Relaxed point defects in Zr6P2O (C2/m)

Each is one defect in a periodic cell, named by the atoms that it adds and removes. Nearby atoms may have rearranged, and its site needn't be the most stable one. Unless it was free, the lattice is the bulk crystal's, which may come from another functional.

One interstitial C atom (CO8P16Zr48), relaxed in LDA with the lattice free:
73
Lattice="0.2949 -6.9666 -8.2603 -0.2949 -6.9666 8.2603 -10.8854 0 8.2698" pbc="T T T"
O 0.279 -6.968 -8.225
Zr -0.449 -6.968 -6.152
Zr -3.648 -6.968 -4.61
Zr -1.366 -8.723 -3.652
Zr -1.366 -5.213 -3.652
Zr -4.587 -8.714 -2.102
P -2.567 -6.968 -2.093
Zr -4.587 -5.222 -2.102
Zr -1.444 -12.202 -0.414
Zr -1.454 -8.721 -0.435
Zr -6.729 -6.968 -0.386
Zr -1.454 -5.214 -0.435
Zr -1.444 -1.734 -0.414
O -0.013 -6.968 -0.052
O -0.015 -10.451 -0.008
O -5.31 -8.723 -0.004
O -5.31 -5.212 -0.004
O -0.015 -3.485 -0.008
Zr -3.876 -10.456 0.391
Zr -3.891 -6.968 0.379
Zr -3.876 -3.48 0.391
Zr -0.795 -6.968 2.027
P -2.768 -12.191 2.068
Zr -0.745 -10.451 2.09
Zr -6.032 -8.714 2.095
P -2.789 -8.711 2.069
P -8.053 -6.968 2.086
Zr -6.032 -5.222 2.095
P -2.789 -5.225 2.069
Zr -0.745 -3.485 2.09
P -2.768 -1.745 2.068
Zr -9.253 -8.723 3.644
Zr -3.996 -6.968 3.648
Zr -9.253 -5.213 3.644
Zr -3.961 -10.454 3.651
Zr -3.961 -3.481 3.651
C -0.162 -6.968 4.122
Zr -6.954 -10.448 4.602
Zr -1.658 -8.618 4.616
Zr -6.972 -6.968 4.602
Zr -1.658 -5.318 4.616
Zr -6.954 -3.488 4.602
Zr -10.171 -6.968 6.145
P -8.126 -12.192 6.184
Zr -10.169 -10.452 6.163
P -2.86 -10.437 6.176
P -8.146 -8.711 6.185
Zr -4.902 -8.716 6.152
P -2.936 -6.968 6.217
P -8.146 -5.224 6.185
Zr -4.902 -5.22 6.152
Zr -10.169 -3.484 6.163
P -2.86 -3.499 6.176
P -8.126 -1.744 6.184
Zr -7.039 -10.446 7.862
Zr -7.038 -6.968 7.853
Zr -7.039 -3.489 7.862
O -5.605 -8.704 8.257
O -5.605 -5.232 8.257
Zr -9.461 -12.181 8.688
Zr -9.47 -8.701 8.667
Zr -4.171 -6.968 8.66
Zr -9.47 -5.235 8.667
Zr -9.461 -1.755 8.688
P -8.349 -10.437 10.337
P -8.274 -6.968 10.296
P -8.349 -3.499 10.337
Zr -6.307 -8.716 10.361
Zr -6.307 -5.22 10.361
Zr -9.551 -8.618 11.897
Zr -9.551 -5.318 11.897
Zr -7.213 -6.968 12.865
Zr -10.415 -6.968 14.487
